Relaxed structures from a DFT study of atomic H adsorbed on Ru(0001) precovered with 15.7 Si per nm²

They can include metastable forms and reference structures, such as a clean host or a free molecule. Learned potentials proposed many of the starting structures, and made any amorphous part.

A slab (Ru100Si25), relaxed in rev-vdW-DF2 with the first 50 atoms held:
125
Lattice="13.5531 0 0 -6.7765 11.7373 0 0 0 22.5" pbc="T T F"
Ru 0 1.565 6
Ru 2.711 1.565 6
Ru 5.421 1.565 6
Ru 8.132 1.565 6
Ru 10.842 1.565 6
Ru -1.355 3.912 6
Ru 1.355 3.912 6
Ru 4.066 3.912 6
Ru 6.777 3.912 6
Ru 9.487 3.912 6
Ru -2.711 6.26 6
Ru 0 6.26 6
Ru 2.711 6.26 6
Ru 5.421 6.26 6
Ru 8.132 6.26 6
Ru -4.066 8.607 6
Ru -1.355 8.607 6
Ru 1.355 8.607 6
Ru 4.066 8.607 6
Ru 6.776 8.607 6
Ru -5.421 10.955 6
Ru -2.711 10.955 6
Ru 0 10.955 6
Ru 2.711 10.955 6
Ru 5.421 10.955 6
Ru 1.355 0.782 8.138
Ru 4.066 0.782 8.138
Ru 6.777 0.782 8.138
Ru 9.487 0.782 8.138
Ru 12.198 0.782 8.138
Ru 0 3.13 8.138
Ru 2.711 3.13 8.138
Ru 5.421 3.13 8.138
Ru 8.132 3.13 8.138
Ru 10.843 3.13 8.138
Ru -1.355 5.477 8.138
Ru 1.355 5.477 8.138
Ru 4.066 5.477 8.138
Ru 6.777 5.477 8.138
Ru 9.487 5.477 8.138
Ru -2.711 7.825 8.138
Ru 0 7.825 8.138
Ru 2.711 7.825 8.138
Ru 5.421 7.825 8.138
Ru 8.132 7.825 8.138
Ru -4.066 10.172 8.138
Ru -1.355 10.172 8.138
Ru 1.355 10.172 8.138
Ru 4.066 10.172 8.138
Ru 6.777 10.172 8.138
Ru 0.001 1.565 10.242
Ru 2.711 1.565 10.242
Ru 5.422 1.565 10.242
Ru 8.133 1.565 10.242
Ru 10.843 1.565 10.242
Ru -1.355 3.912 10.242
Ru 1.356 3.912 10.242
Ru 4.067 3.912 10.242
Ru 6.777 3.912 10.242
Ru 9.488 3.912 10.242
Ru -2.71 6.26 10.242
Ru 0.001 6.26 10.242
Ru 2.711 6.26 10.242
Ru 5.422 6.26 10.242
Ru 8.133 6.26 10.242
Ru -4.065 8.607 10.242
Ru -1.355 8.607 10.242
Ru 1.356 8.607 10.242
Ru 4.066 8.607 10.242
Ru 6.777 8.607 10.242
Ru -5.42 10.954 10.242
Ru -2.71 10.954 10.242
Ru 0.001 10.954 10.242
Ru 2.711 10.954 10.242
Ru 5.422 10.954 10.242
Ru 1.359 0.78 12.406
Ru 4.07 0.78 12.406
Ru 6.78 0.78 12.406
Ru 9.491 0.78 12.406
Ru 12.202 0.78 12.406
Ru 0.004 3.128 12.406
Ru 2.714 3.128 12.406
Ru 5.425 3.128 12.406
Ru 8.136 3.128 12.406
Ru 10.846 3.128 12.406
Ru -1.351 5.475 12.406
Ru 1.359 5.475 12.406
Ru 4.07 5.475 12.406
Ru 6.781 5.475 12.406
Ru 9.491 5.475 12.406
Ru -2.707 7.823 12.406
Ru 0.004 7.823 12.406
Ru 2.714 7.823 12.406
Ru 5.425 7.823 12.406
Ru 8.136 7.823 12.406
Ru -4.062 10.17 12.406
Ru -1.351 10.17 12.406
Ru 1.359 10.17 12.406
Ru 4.07 10.17 12.406
Ru 6.781 10.17 12.406
Si -0.004 1.567 14.418
Si 2.707 1.567 14.418
Si 5.417 1.567 14.418
Si 8.128 1.567 14.418
Si 10.839 1.567 14.418
Si -1.359 3.915 14.418
Si 1.351 3.914 14.418
Si 4.062 3.915 14.418
Si 6.773 3.915 14.418
Si 9.483 3.914 14.418
Si -2.714 6.262 14.418
Si -0.003 6.262 14.418
Si 2.707 6.262 14.418
Si 5.418 6.262 14.418
Si 8.129 6.262 14.418
Si -4.07 8.61 14.418
Si -1.36 8.609 14.418
Si 1.351 8.61 14.418
Si 4.062 8.609 14.418
Si 6.772 8.61 14.418
Si -5.425 10.957 14.418
Si -2.714 10.957 14.418
Si -0.004 10.957 14.418
Si 2.707 10.957 14.418
Si 5.418 10.957 14.418

A slab (Ru100Si25), relaxed in rev-vdW-DF2 with the first 50 atoms held:
125
Lattice="13.5531 0 0 -6.7765 11.7373 0 0 0 22.5" pbc="T T F"
Ru 0 1.565 6
Ru 2.711 1.565 6
Ru 5.421 1.565 6
Ru 8.132 1.565 6
Ru 10.842 1.565 6
Ru -1.355 3.912 6
Ru 1.355 3.912 6
Ru 4.066 3.912 6
Ru 6.777 3.912 6
Ru 9.487 3.912 6
Ru -2.711 6.26 6
Ru 0 6.26 6
Ru 2.711 6.26 6
Ru 5.421 6.26 6
Ru 8.132 6.26 6
Ru -4.066 8.607 6
Ru -1.355 8.607 6
Ru 1.355 8.607 6
Ru 4.066 8.607 6
Ru 6.776 8.607 6
Ru -5.421 10.955 6
Ru -2.711 10.955 6
Ru 0 10.955 6
Ru 2.711 10.955 6
Ru 5.421 10.955 6
Ru 1.355 0.782 8.138
Ru 4.066 0.782 8.138
Ru 6.777 0.782 8.138
Ru 9.487 0.782 8.138
Ru 12.198 0.782 8.138
Ru 0 3.13 8.138
Ru 2.711 3.13 8.138
Ru 5.421 3.13 8.138
Ru 8.132 3.13 8.138
Ru 10.843 3.13 8.138
Ru -1.355 5.477 8.138
Ru 1.355 5.477 8.138
Ru 4.066 5.477 8.138
Ru 6.777 5.477 8.138
Ru 9.487 5.477 8.138
Ru -2.711 7.825 8.138
Ru 0 7.825 8.138
Ru 2.711 7.825 8.138
Ru 5.421 7.825 8.138
Ru 8.132 7.825 8.138
Ru -4.066 10.172 8.138
Ru -1.355 10.172 8.138
Ru 1.355 10.172 8.138
Ru 4.066 10.172 8.138
Ru 6.777 10.172 8.138
Ru 0.013 1.561 10.238
Ru 2.716 1.551 10.247
Ru 5.407 1.563 10.244
Ru 8.138 1.579 10.232
Ru 10.839 1.569 10.224
Ru 1.348 3.923 10.24
Ru 4.073 3.911 10.238
Ru 9.489 3.91 10.24
Ru -2.706 6.259 10.24
Ru 2.714 6.259 10.245
Ru -4.065 8.604 10.207
Ru 6.765 8.601 10.245
Ru -0.005 10.946 10.229
Ru 2.711 10.949 10.204
Ru -5.424 10.961 10.238
Ru -2.708 10.956 10.249
Ru 5.423 10.952 10.225
Ru -1.36 3.915 10.257
Ru 6.784 3.927 10.284
Ru 8.101 6.244 10.26
Ru -0.004 6.276 10.29
Ru 5.443 6.262 10.288
Ru -1.33 8.596 10.271
Ru 1.33 8.596 10.262
Ru 4.087 8.604 10.252
Ru 6.784 0.778 12.348
Ru 9.492 0.756 12.324
Ru -2.734 7.846 12.334
Ru 8.156 7.847 12.327
Ru -4.075 10.148 12.326
Ru 4.056 10.2 12.333
Ru 12.209 0.787 12.365
Ru 0.007 3.115 12.399
Ru 2.707 3.125 12.366
Ru 5.415 3.105 12.421
Ru 10.859 3.098 12.429
Ru 1.368 5.468 12.441
Ru 4.068 5.46 12.398
Ru 9.486 5.474 12.377
Ru 2.725 7.824 12.368
Ru -1.33 10.187 12.41
Ru 1.389 10.201 12.351
Ru 6.77 10.19 12.408
Ru 1.362 0.777 12.45
Ru 4.066 0.754 12.5
Ru 8.161 3.105 12.46
Ru -1.39 5.466 12.462
Ru 5.426 7.874 12.546
Ru 6.788 5.46 12.612
Ru 0.009 7.831 12.617
Si 8.331 6.512 14.334
Si -1.669 8.727 14.347
Si 1.657 8.853 14.33
Si 0.142 11.022 14.35
Si 8.246 1.397 14.367
Si 10.754 1.388 14.36
Si 0.04 1.499 14.447
Si 2.712 1.617 14.428
Si 6.772 3.471 14.399
Si 1.375 3.867 14.411
Si 4.002 3.853 14.366
Si 9.592 3.95 14.365
Si -0.07 5.93 14.394
Si 2.716 6.272 14.367
Si -2.806 6.418 14.352
Si 5.178 6.387 14.388
Si 7.009 8.679 14.36
Si 4.075 8.846 14.413
Si -2.895 10.806 14.39
Si -5.414 10.888 14.388
Si 5.311 11.034 14.375
Si 5.404 1.369 14.456
Si -1.365 3.7 14.456
Si 6.813 5.39 15.816
Si 0.047 7.859 15.787

A slab (Ru100Si25), relaxed in rev-vdW-DF2 with the first 50 atoms held:
125
Lattice="13.5531 0 0 -6.7765 11.7373 0 0 0 22.5" pbc="T T F"
Ru 0 1.565 6
Ru 2.711 1.565 6
Ru 5.421 1.565 6
Ru 8.132 1.565 6
Ru 10.842 1.565 6
Ru -1.355 3.912 6
Ru 1.355 3.912 6
Ru 4.066 3.912 6
Ru 6.777 3.912 6
Ru 9.487 3.912 6
Ru -2.711 6.26 6
Ru 0 6.26 6
Ru 2.711 6.26 6
Ru 5.421 6.26 6
Ru 8.132 6.26 6
Ru -4.066 8.607 6
Ru -1.355 8.607 6
Ru 1.355 8.607 6
Ru 4.066 8.607 6
Ru 6.776 8.607 6
Ru -5.421 10.955 6
Ru -2.711 10.955 6
Ru 0 10.955 6
Ru 2.711 10.955 6
Ru 5.421 10.955 6
Ru 1.355 0.782 8.138
Ru 4.066 0.782 8.138
Ru 6.777 0.782 8.138
Ru 9.487 0.782 8.138
Ru 12.198 0.782 8.138
Ru 0 3.13 8.138
Ru 2.711 3.13 8.138
Ru 5.421 3.13 8.138
Ru 8.132 3.13 8.138
Ru 10.843 3.13 8.138
Ru -1.355 5.477 8.138
Ru 1.355 5.477 8.138
Ru 4.066 5.477 8.138
Ru 6.777 5.477 8.138
Ru 9.487 5.477 8.138
Ru -2.711 7.825 8.138
Ru 0 7.825 8.138
Ru 2.711 7.825 8.138
Ru 5.421 7.825 8.138
Ru 8.132 7.825 8.138
Ru -4.066 10.172 8.138
Ru -1.355 10.172 8.138
Ru 1.355 10.172 8.138
Ru 4.066 10.172 8.138
Ru 6.777 10.172 8.138
Ru 2.715 1.559 10.247
Ru 5.419 1.561 10.244
Ru 8.126 1.567 10.233
Ru 10.847 1.568 10.238
Ru 4.069 3.91 10.245
Ru 9.49 3.906 10.238
Ru -2.7 6.26 10.237
Ru -0.003 6.264 10.248
Ru 2.709 6.264 10.246
Ru 8.119 6.263 10.237
Ru -4.064 8.607 10.203
Ru -1.355 8.602 10.231
Ru 1.352 8.606 10.245
Ru 6.773 8.594 10.237
Ru 2.711 10.947 10.232
Ru -5.414 10.963 10.237
Ru -2.716 10.957 10.23
Ru 0.001 10.955 10.233
Ru 5.417 10.959 10.237
Ru 0.008 1.58 10.28
Ru -1.338 3.91 10.28
Ru 1.334 3.9 10.273
Ru 6.778 3.92 10.256
Ru 5.43 6.263 10.257
Ru 4.074 8.602 10.256
Ru -2.736 7.834 12.346
Ru 8.159 7.838 12.345
Ru -4.067 10.14 12.347
Ru 4.085 0.758 12.425
Ru 6.782 0.773 12.406
Ru 9.478 0.772 12.364
Ru 12.189 0.771 12.42
Ru 2.729 3.12 12.408
Ru 5.43 3.124 12.422
Ru 8.136 3.122 12.415
Ru 10.831 3.123 12.42
Ru -1.365 5.506 12.449
Ru 1.36 5.493 12.405
Ru 4.069 5.475 12.386
Ru 9.486 5.477 12.357
Ru -0.009 7.846 12.425
Ru 2.715 7.829 12.424
Ru -1.348 10.173 12.374
Ru 1.354 10.176 12.404
Ru 4.067 10.172 12.411
Ru 6.777 10.168 12.356
Ru 1.381 0.754 12.45
Ru 6.793 5.478 12.473
Ru 5.438 7.83 12.467
Ru -0.005 3.121 12.555
Si 1.583 4.047 14.342
Si 0.027 1.204 14.381
Si 5.439 1.517 14.438
Si 8.131 1.53 14.411
Si 10.747 1.513 14.364
Si 2.818 1.553 14.384
Si 4.118 3.93 14.413
Si 9.392 3.96 14.402
Si -1.661 4.112 14.383
Si 5.391 6.238 14.424
Si 2.746 6.313 14.42
Si -2.851 6.423 14.38
Si 0.039 6.353 14.384
Si 8.206 6.392 14.378
Si -1.504 8.626 14.372
Si 4.083 8.621 14.447
Si 6.917 8.619 14.378
Si 1.313 8.654 14.439
Si -5.354 10.758 14.378
Si -2.771 10.817 14.373
Si -0.019 10.95 14.426
Si 5.401 10.865 14.409
Si 2.686 10.957 14.409
Si 6.791 3.9 14.452
Si -0.031 3.112 15.84

A slab (Ru100Si25), relaxed in rev-vdW-DF2 with the first 50 atoms held:
125
Lattice="13.5531 0 0 -6.7765 11.7373 0 0 0 22.5" pbc="T T F"
Ru 0 1.565 6
Ru 2.711 1.565 6
Ru 5.421 1.565 6
Ru 8.132 1.565 6
Ru 10.842 1.565 6
Ru -1.355 3.912 6
Ru 1.355 3.912 6
Ru 4.066 3.912 6
Ru 6.777 3.912 6
Ru 9.487 3.912 6
Ru -2.711 6.26 6
Ru 0 6.26 6
Ru 2.711 6.26 6
Ru 5.421 6.26 6
Ru 8.132 6.26 6
Ru -4.066 8.607 6
Ru -1.355 8.607 6
Ru 1.355 8.607 6
Ru 4.066 8.607 6
Ru 6.776 8.607 6
Ru -5.421 10.955 6
Ru -2.711 10.955 6
Ru 0 10.955 6
Ru 2.711 10.955 6
Ru 5.421 10.955 6
Ru 1.355 0.782 8.138
Ru 4.066 0.782 8.138
Ru 6.777 0.782 8.138
Ru 9.487 0.782 8.138
Ru 12.198 0.782 8.138
Ru 0 3.13 8.138
Ru 2.711 3.13 8.138
Ru 5.421 3.13 8.138
Ru 8.132 3.13 8.138
Ru 10.843 3.13 8.138
Ru -1.355 5.477 8.138
Ru 1.355 5.477 8.138
Ru 4.066 5.477 8.138
Ru 6.777 5.477 8.138
Ru 9.487 5.477 8.138
Ru -2.711 7.825 8.138
Ru 0 7.825 8.138
Ru 2.711 7.825 8.138
Ru 5.421 7.825 8.138
Ru 8.132 7.825 8.138
Ru -4.066 10.172 8.138
Ru -1.355 10.172 8.138
Ru 1.355 10.172 8.138
Ru 4.066 10.172 8.138
Ru 6.777 10.172 8.138
Ru 0.001 1.567 10.249
Ru 2.707 1.562 10.247
Ru 5.421 1.562 10.238
Ru 8.139 1.577 10.248
Ru 10.84 1.56 10.238
Ru -1.349 3.913 10.236
Ru 4.064 3.912 10.238
Ru 6.781 3.914 10.248
Ru 9.479 3.915 10.234
Ru 8.13 6.25 10.233
Ru -2.711 6.259 10.204
Ru 0.007 6.264 10.249
Ru 5.436 6.258 10.248
Ru -4.06 8.613 10.235
Ru -1.347 8.611 10.249
Ru 1.345 8.601 10.248
Ru 4.064 8.602 10.242
Ru 6.772 8.607 10.237
Ru -5.417 10.953 10.248
Ru 2.706 10.956 10.243
Ru 5.427 10.958 10.237
Ru 1.353 3.916 10.254
Ru 2.711 6.254 10.253
Ru -2.708 10.95 10.255
Ru -0.005 10.955 10.255
Ru -1.385 5.485 12.348
Ru 9.511 5.487 12.336
Ru -2.716 7.791 12.347
Ru 1.356 0.779 12.427
Ru 4.067 0.783 12.413
Ru 6.786 0.801 12.395
Ru 9.495 0.78 12.423
Ru 12.197 0.778 12.406
Ru -0.011 3.127 12.42
Ru 2.713 3.123 12.41
Ru 5.416 3.122 12.392
Ru 10.845 3.123 12.378
Ru 4.091 5.469 12.396
Ru -0.002 7.818 12.424
Ru 2.721 7.811 12.422
Ru 5.427 7.827 12.42
Ru 8.131 7.824 12.375
Ru -4.071 10.157 12.422
Ru 1.354 10.18 12.427
Ru 4.069 10.169 12.376
Ru 6.776 10.165 12.408
Ru 8.147 3.141 12.453
Ru 1.364 5.473 12.467
Ru 6.796 5.479 12.451
Ru -1.352 10.175 12.473
Si -0.109 6.139 14.31
Si -1.518 8.566 14.31
Si 1.454 8.657 14.322
Si -0.032 1.594 14.438
Si 2.711 1.571 14.441
Si 5.404 1.573 14.419
Si 10.855 1.567 14.431
Si 1.345 3.88 14.42
Si 4.053 3.893 14.42
Si 6.699 3.875 14.419
Si -1.451 3.992 14.37
Si 9.57 4.053 14.372
Si 2.847 6.203 14.415
Si 8.284 6.264 14.367
Si -4.051 8.493 14.366
Si 4.074 8.65 14.41
Si 6.782 8.614 14.436
Si -5.423 10.915 14.437
Si 2.753 10.946 14.414
Si -2.754 10.969 14.419
Si 5.419 10.954 14.408
Si 0.02 11.098 14.413
Si 8.215 1.66 14.457
Si 5.54 6.293 14.454
Si -0.004 7.821 16.067

A slab (HRu100Si25), relaxed in rev-vdW-DF2 with the first 50 atoms held:
126
Lattice="13.5531 0 0 -6.7765 11.7373 0 0 0 25" pbc="T T F"
Ru 0 1.565 6
Ru 2.711 1.565 6
Ru 5.421 1.565 6
Ru 8.132 1.565 6
Ru 10.842 1.565 6
Ru -1.355 3.912 6
Ru 1.355 3.912 6
Ru 4.066 3.912 6
Ru 6.777 3.912 6
Ru 9.487 3.912 6
Ru -2.711 6.26 6
Ru 0 6.26 6
Ru 2.711 6.26 6
Ru 5.421 6.26 6
Ru 8.132 6.26 6
Ru -4.066 8.607 6
Ru -1.355 8.607 6
Ru 1.355 8.607 6
Ru 4.066 8.607 6
Ru 6.776 8.607 6
Ru -5.421 10.955 6
Ru -2.711 10.955 6
Ru 0 10.955 6
Ru 2.711 10.955 6
Ru 5.421 10.955 6
Ru 1.355 0.782 8.138
Ru 4.066 0.782 8.138
Ru 6.777 0.782 8.138
Ru 9.487 0.782 8.138
Ru 12.198 0.782 8.138
Ru 0 3.13 8.138
Ru 2.711 3.13 8.138
Ru 5.421 3.13 8.138
Ru 8.132 3.13 8.138
Ru 10.843 3.13 8.138
Ru -1.355 5.477 8.138
Ru 1.355 5.477 8.138
Ru 4.066 5.477 8.138
Ru 6.777 5.477 8.138
Ru 9.487 5.477 8.138
Ru -2.711 7.825 8.138
Ru 0 7.825 8.138
Ru 2.711 7.825 8.138
Ru 5.421 7.825 8.138
Ru 8.132 7.825 8.138
Ru -4.066 10.172 8.138
Ru -1.355 10.172 8.138
Ru 1.355 10.172 8.138
Ru 4.066 10.172 8.138
Ru 6.777 10.172 8.138
Ru 0.011 1.558 10.236
Ru 2.717 1.551 10.244
Ru 5.408 1.566 10.244
Ru 8.138 1.579 10.23
Ru 10.84 1.568 10.224
Ru 1.347 3.925 10.245
Ru 4.075 3.921 10.25
Ru 9.49 3.909 10.239
Ru -2.705 6.259 10.236
Ru -4.065 8.606 10.204
Ru 6.774 8.606 10.239
Ru 2.712 10.948 10.202
Ru -5.423 10.961 10.238
Ru -2.708 10.958 10.248
Ru -0.004 10.95 10.227
Ru 5.421 10.95 10.227
Ru -1.361 3.912 10.253
Ru 6.785 3.927 10.281
Ru 8.104 6.243 10.255
Ru 0 6.273 10.296
Ru 2.71 6.259 10.26
Ru 5.437 6.253 10.293
Ru -1.327 8.599 10.27
Ru 1.332 8.593 10.266
Ru 4.077 8.601 10.252
Ru 9.494 0.756 12.324
Ru 2.709 3.113 12.349
Ru -2.734 7.849 12.325
Ru 8.165 7.847 12.327
Ru -4.075 10.151 12.325
Ru 1.383 10.21 12.342
Ru 4.055 10.192 12.34
Ru 1.365 0.777 12.445
Ru 6.786 0.784 12.351
Ru 12.209 0.78 12.365
Ru 0.001 3.104 12.395
Ru 5.418 3.106 12.434
Ru 10.858 3.095 12.438
Ru -1.396 5.465 12.441
Ru 9.488 5.476 12.373
Ru 2.721 7.843 12.416
Ru -1.332 10.196 12.402
Ru 6.771 10.19 12.413
Ru 4.068 0.757 12.497
Ru 8.164 3.106 12.455
Ru 1.34 5.454 12.493
Ru 4.086 5.455 12.464
Ru 5.448 7.876 12.454
Ru 6.799 5.468 12.604
Ru -0.011 7.839 12.617
Si 2.733 6.269 14.243
Si -2.797 6.431 14.339
Si 8.34 6.503 14.338
Si 7.021 8.681 14.35
Si -1.705 8.755 14.335
Si 1.597 8.901 14.33
Si 8.251 1.411 14.368
Si 10.762 1.36 14.367
Si 0.028 1.454 14.447
Si 2.713 1.603 14.431
Si 6.793 3.513 14.397
Si 1.336 3.803 14.387
Si 4.002 3.802 14.378
Si 9.583 3.961 14.362
Si -0.138 5.926 14.402
Si 5.294 6.461 14.369
Si 4.071 8.774 14.4
Si -2.9 10.837 14.394
Si -5.411 10.896 14.39
Si 0.129 11.04 14.351
Si 5.293 10.991 14.381
Si 5.407 1.404 14.459
Si -1.375 3.663 14.463
H 2.532 6.322 15.724
Si -0.024 7.883 15.778
Si 6.846 5.407 15.869

A slab (HRu100Si25), relaxed in rev-vdW-DF2 with the first 50 atoms held:
126
Lattice="13.5531 0 0 -6.7765 11.7373 0 0 0 25" pbc="T T F"
Ru 0 1.565 6
Ru 2.711 1.565 6
Ru 5.421 1.565 6
Ru 8.132 1.565 6
Ru 10.842 1.565 6
Ru -1.355 3.912 6
Ru 1.355 3.912 6
Ru 4.066 3.912 6
Ru 6.777 3.912 6
Ru 9.487 3.912 6
Ru -2.711 6.26 6
Ru 0 6.26 6
Ru 2.711 6.26 6
Ru 5.421 6.26 6
Ru 8.132 6.26 6
Ru -4.066 8.607 6
Ru -1.355 8.607 6
Ru 1.355 8.607 6
Ru 4.066 8.607 6
Ru 6.776 8.607 6
Ru -5.421 10.955 6
Ru -2.711 10.955 6
Ru 0 10.955 6
Ru 2.711 10.955 6
Ru 5.421 10.955 6
Ru 1.355 0.782 8.138
Ru 4.066 0.782 8.138
Ru 6.777 0.782 8.138
Ru 9.487 0.782 8.138
Ru 12.198 0.782 8.138
Ru 0 3.13 8.138
Ru 2.711 3.13 8.138
Ru 5.421 3.13 8.138
Ru 8.132 3.13 8.138
Ru 10.843 3.13 8.138
Ru -1.355 5.477 8.138
Ru 1.355 5.477 8.138
Ru 4.066 5.477 8.138
Ru 6.777 5.477 8.138
Ru 9.487 5.477 8.138
Ru -2.711 7.825 8.138
Ru 0 7.825 8.138
Ru 2.711 7.825 8.138
Ru 5.421 7.825 8.138
Ru 8.132 7.825 8.138
Ru -4.066 10.172 8.138
Ru -1.355 10.172 8.138
Ru 1.355 10.172 8.138
Ru 4.066 10.172 8.138
Ru 6.777 10.172 8.138
Ru 0.012 1.562 10.238
Ru 2.714 1.551 10.249
Ru 8.139 1.578 10.234
Ru 10.84 1.57 10.225
Ru 1.348 3.923 10.241
Ru 4.073 3.906 10.24
Ru 9.49 3.908 10.242
Ru 8.107 6.248 10.248
Ru -2.704 6.261 10.242
Ru 2.713 6.26 10.248
Ru -4.062 8.604 10.21
Ru 6.764 8.603 10.245
Ru -0.004 10.947 10.231
Ru 2.711 10.948 10.204
Ru -5.424 10.961 10.238
Ru -2.708 10.956 10.249
Ru 5.423 10.953 10.226
Ru 5.405 1.563 10.25
Ru -1.361 3.915 10.257
Ru 6.783 3.916 10.273
Ru -0.004 6.276 10.289
Ru 5.436 6.266 10.273
Ru -1.33 8.595 10.274
Ru 1.331 8.595 10.265
Ru 4.087 8.605 10.255
Ru 9.494 0.756 12.323
Ru -2.734 7.848 12.34
Ru 8.156 7.844 12.333
Ru -4.075 10.15 12.325
Ru 4.058 10.203 12.332
Ru 1.36 0.776 12.448
Ru 6.783 0.78 12.35
Ru 12.209 0.788 12.366
Ru 0.007 3.116 12.401
Ru 2.708 3.125 12.365
Ru 10.857 3.1 12.429
Ru 1.366 5.469 12.441
Ru 4.077 5.46 12.403
Ru 9.479 5.474 12.384
Ru 2.728 7.823 12.372
Ru -1.33 10.188 12.41
Ru 1.39 10.202 12.352
Ru 6.769 10.19 12.405
Ru 4.06 0.75 12.498
Ru 5.428 3.112 12.45
Ru 8.15 3.113 12.476
Ru -1.387 5.467 12.457
Ru 6.783 5.467 12.466
Ru 0.01 7.833 12.618
Ru 5.429 7.871 12.575
Si 8.302 6.47 14.309
Si -1.669 8.735 14.349
Si 1.664 8.852 14.331
Si 0.141 11.011 14.347
Si 8.264 1.36 14.372
Si 10.761 1.396 14.357
Si 0.042 1.505 14.446
Si 2.701 1.614 14.423
Si 3.991 3.838 14.369
Si 1.373 3.873 14.41
Si 9.592 3.947 14.37
Si -0.069 5.936 14.392
Si 2.722 6.27 14.369
Si -2.807 6.412 14.352
Si 5.2 6.351 14.373
Si 7.011 8.68 14.368
Si 4.082 8.86 14.421
Si -2.912 10.799 14.396
Si -5.425 10.887 14.39
Si 5.315 11.04 14.375
Si 5.387 1.326 14.463
Si 6.787 3.37 14.451
Si -1.365 3.708 14.455
Si 6.819 5.332 15.724
Si 0.048 7.863 15.785
H 6.836 5.411 17.222

A slab (HRu100Si25), relaxed in rev-vdW-DF2 with the first 50 atoms held:
126
Lattice="13.5531 0 0 -6.7765 11.7373 0 0 0 25" pbc="T T F"
Ru 0 1.565 6
Ru 2.711 1.565 6
Ru 5.421 1.565 6
Ru 8.132 1.565 6
Ru 10.842 1.565 6
Ru -1.355 3.912 6
Ru 1.355 3.912 6
Ru 4.066 3.912 6
Ru 6.777 3.912 6
Ru 9.487 3.912 6
Ru -2.711 6.26 6
Ru 0 6.26 6
Ru 2.711 6.26 6
Ru 5.421 6.26 6
Ru 8.132 6.26 6
Ru -4.066 8.607 6
Ru -1.355 8.607 6
Ru 1.355 8.607 6
Ru 4.066 8.607 6
Ru 6.776 8.607 6
Ru -5.421 10.955 6
Ru -2.711 10.955 6
Ru 0 10.955 6
Ru 2.711 10.955 6
Ru 5.421 10.955 6
Ru 1.355 0.782 8.138
Ru 4.066 0.782 8.138
Ru 6.777 0.782 8.138
Ru 9.487 0.782 8.138
Ru 12.198 0.782 8.138
Ru 0 3.13 8.138
Ru 2.711 3.13 8.138
Ru 5.421 3.13 8.138
Ru 8.132 3.13 8.138
Ru 10.843 3.13 8.138
Ru -1.355 5.477 8.138
Ru 1.355 5.477 8.138
Ru 4.066 5.477 8.138
Ru 6.777 5.477 8.138
Ru 9.487 5.477 8.138
Ru -2.711 7.825 8.138
Ru 0 7.825 8.138
Ru 2.711 7.825 8.138
Ru 5.421 7.825 8.138
Ru 8.132 7.825 8.138
Ru -4.066 10.172 8.138
Ru -1.355 10.172 8.138
Ru 1.355 10.172 8.138
Ru 4.066 10.172 8.138
Ru 6.777 10.172 8.138
Ru 0.004 1.567 10.233
Ru 2.72 1.556 10.242
Ru 5.407 1.559 10.242
Ru 8.137 1.578 10.23
Ru 10.84 1.567 10.225
Ru 1.351 3.924 10.238
Ru 4.072 3.908 10.236
Ru 9.491 3.904 10.238
Ru -2.704 6.262 10.235
Ru 2.713 6.263 10.242
Ru -4.073 8.605 10.222
Ru -0.004 10.947 10.227
Ru 2.711 10.949 10.198
Ru 5.441 10.944 10.236
Ru -5.435 10.957 10.247
Ru -1.362 3.919 10.251
Ru 6.785 3.922 10.279
Ru 8.101 6.247 10.267
Ru -0.001 6.275 10.283
Ru 5.443 6.268 10.29
Ru -1.331 8.595 10.267
Ru 1.33 8.595 10.261
Ru 4.088 8.599 10.251
Ru 6.767 8.608 10.264
Ru -2.713 10.952 10.251
Ru 6.785 0.775 12.345
Ru 9.495 0.752 12.324
Ru -2.725 7.846 12.33
Ru -4.067 10.156 12.331
Ru 1.388 10.2 12.344
Ru 4.049 10.2 12.309
Ru 1.363 0.81 12.407
Ru 12.207 0.794 12.369
Ru 0.003 3.131 12.391
Ru 2.712 3.125 12.373
Ru 5.418 3.1 12.42
Ru 10.857 3.097 12.427
Ru 1.371 5.467 12.438
Ru 4.07 5.454 12.386
Ru 9.494 5.461 12.366
Ru 2.714 7.827 12.376
Ru 8.174 7.83 12.379
Ru -1.329 10.183 12.405
Ru 4.067 0.749 12.493
Ru 8.159 3.097 12.465
Ru 6.783 5.434 12.538
Ru -1.383 5.473 12.459
Ru 6.776 10.216 12.533
Ru 0.006 7.83 12.603
Ru 5.399 7.849 12.607
Si -2.785 6.418 14.342
Si 8.339 6.378 14.306
Si 6.959 8.624 14.256
Si -1.669 8.729 14.349
Si 1.595 8.856 14.338
Si 0.137 11.022 14.347
Si 8.25 1.381 14.371
Si 10.759 1.406 14.365
Si 0 1.6 14.419
Si 2.73 1.611 14.423
Si 6.767 3.446 14.409
Si 4.006 3.847 14.369
Si 1.388 3.855 14.421
Si 9.583 3.927 14.378
Si -0.04 5.928 14.394
Si 2.726 6.269 14.364
Si 5.205 6.285 14.38
Si 3.99 8.864 14.386
Si -2.889 10.795 14.393
Si 5.229 11.026 14.366
Si -5.383 11.063 14.372
Si 5.397 1.348 14.461
Si -1.404 3.778 14.452
Si 0.018 7.844 15.818
H 6.924 8.662 15.752
Si 6.824 5.34 15.878
